Relaxed structures: Im-3m Na(110) on Fm-3m VH2(110)

6 cells of Na(110) on 6 of VH2(110), with [1-1-1] along [1-1-1]; the film is strained by +0.0% and +0.0% in the plane and +0.2% along its normal. The learned potential PET-MAD placed the film on the substrate, for up to three pairs of terminations. DFT then relaxed up to 6 Å on each side of the interface, with the rest of the substrate held and the rest of the film rigid, and the same atoms of each slab alone.

The interface (H84Na24V42), relaxed in r2SCAN+rVV10:
150
Lattice="5.9139 4.1818 0 -5.9139 8.3635 0 0 0 33.6" pbc="T T F"
H -1.467 3.163 6.744
H 1.49 3.163 6.744
H 4.447 3.163 6.744
H -1.47 5.184 6.747
H 1.487 5.184 6.747
H 4.444 5.184 6.747
H -4.424 7.345 6.744
H -1.467 7.345 6.744
H 1.49 7.345 6.744
H -4.427 9.365 6.747
H -1.47 9.365 6.747
H 1.487 9.365 6.747
V -2.946 4.173 7.17
V 0.011 4.173 7.17
V 2.968 4.173 7.17
V -5.903 8.355 7.17
V -2.946 8.355 7.17
V 0.011 8.355 7.17
V 1.476 2.089 8.237
V -1.48 6.271 8.237
V 1.476 6.271 8.237
V 4.433 6.271 8.237
V -1.48 10.453 8.237
V 1.477 10.453 8.237
H -0.001 1.143 8.384
H -0.001 3.031 8.389
H 2.955 3.031 8.389
H -2.958 5.325 8.384
H -0.001 5.325 8.384
H 2.956 5.325 8.384
H -2.958 7.213 8.389
H -0.001 7.213 8.389
H 2.955 7.213 8.389
H -2.958 9.507 8.384
H -0.001 9.507 8.384
H -0.001 11.395 8.389
H 1.478 1.062 9.767
H -1.479 3.116 9.767
H 1.478 3.116 9.767
V -0.001 4.182 9.778
V 2.956 4.182 9.778
V 5.913 4.182 9.778
H -1.479 5.243 9.767
H 1.478 5.243 9.767
H 4.435 5.243 9.767
H -4.436 7.298 9.767
H -1.479 7.298 9.767
H 1.478 7.298 9.767
V -2.958 8.364 9.778
V -0.001 8.364 9.778
V 2.956 8.364 9.778
H -1.479 9.425 9.767
H 1.478 9.425 9.767
H -1.479 11.48 9.767
H 0 1.045 11.231
V -1.478 2.091 11.231
V 1.478 2.091 11.231
H 0 3.136 11.231
H 2.957 3.136 11.231
H -2.957 5.227 11.231
H 0 5.227 11.231
H 2.957 5.227 11.231
V -4.435 6.273 11.231
V -1.478 6.273 11.231
V 1.478 6.273 11.231
H -2.957 7.318 11.231
H 0 7.318 11.231
H 2.957 7.318 11.231
H -2.957 9.409 11.231
H 0 9.409 11.231
V -1.478 10.454 11.231
H 0 11.5 11.231
H 1.482 1.071 12.726
H -1.481 3.115 12.721
H 1.477 3.114 12.729
V -2.951 4.175 12.706
V 0.007 4.179 12.699
V 2.97 4.176 12.704
H -1.48 5.235 12.715
H 1.481 5.242 12.724
H 4.439 5.239 12.714
H -4.433 7.284 12.73
H -1.478 7.29 12.72
H 1.475 7.285 12.731
V -5.901 8.358 12.699
V -2.947 8.357 12.709
V 0.006 8.357 12.706
H -1.475 9.426 12.717
H 1.479 9.426 12.726
H -1.475 11.478 12.721
H 0.021 1.116 14.109
H 0.011 3.082 14.131
H 2.984 3.08 14.141
H 0.017 5.261 14.145
H 2.974 5.273 14.139
H -2.939 7.229 14.114
H 0.015 7.235 14.119
H 2.967 7.243 14.13
H -2.936 9.487 14.121
H 0.025 9.456 14.137
H 0.035 11.437 14.125
H -2.942 5.26 14.15
V -1.474 6.249 14.235
V 4.437 6.262 14.239
V -1.462 10.457 14.244
V 1.48 2.103 14.275
V 1.478 6.252 14.265
V 1.488 10.439 14.267
V -2.823 4.146 15.449
V 3.165 4.183 15.448
V 0.204 8.334 15.424
V -5.644 8.387 15.405
V -2.735 8.356 15.391
V 0.212 4.164 15.452
H -1.263 11.546 15.748
H -1.328 3.158 15.76
H -1.34 5.157 15.754
H 4.641 5.192 15.77
H -4.23 7.33 15.847
H -1.307 7.314 15.775
H -4.206 9.395 15.848
H -1.29 9.38 15.791
H 1.67 3.149 15.858
H 1.66 5.189 15.863
H 1.622 7.297 15.86
H 1.623 9.377 15.882
Na -1.565 6.165 17.75
Na -0.76 10.565 17.704
Na -1.149 2.121 17.768
Na -3.912 8.901 18.201
Na 1.798 4.227 18.29
Na 1.547 7.903 18.252
Na 4.129 3.648 20.918
Na -1.057 8.512 20.896
Na -0.086 5.119 21.019
Na -3.978 6.391 20.952
Na 3.055 7.038 21.134
Na 1.011 1.707 21.181
Na -0.958 2.274 23.946
Na 1.999 4.365 23.946
Na -1.944 5.759 23.946
Na 1.013 7.85 23.946
Na -2.929 9.244 23.946
Na 0.028 11.335 23.946
Na 1.014 1.581 26.907
Na 3.97 3.672 26.907
Na 0.028 5.066 26.907
Na -3.915 6.46 26.907
Na 2.985 7.157 26.907
Na -0.958 8.551 26.907

The strained slab of Im-3m Na(110) alone (Na24), relaxed in r2SCAN+rVV10:
24
Lattice="5.9139 4.1818 0 -5.9139 8.3635 0 0 0 22.4" pbc="T T F"
Na 1.986 4.332 6.837
Na -1.861 5.713 6.777
Na -0.008 11.255 6.798
Na -0.91 2.183 6.858
Na 1.041 7.847 6.891
Na -2.963 9.215 6.863
Na 4.001 3.678 9.732
Na 0.026 5.056 9.727
Na -3.888 6.495 9.705
Na 3.03 7.15 9.689
Na 1.024 1.593 9.76
Na -0.919 8.538 9.77
Na -0.937 2.268 12.662
Na 2.02 4.359 12.662
Na -1.923 5.752 12.662
Na 1.034 7.843 12.662
Na -2.908 9.237 12.662
Na 0.049 11.328 12.662
Na 1.035 1.575 15.623
Na 3.992 3.666 15.623
Na 0.049 5.06 15.623
Na -3.894 6.453 15.623
Na 3.006 7.15 15.623
Na -0.937 8.544 15.623
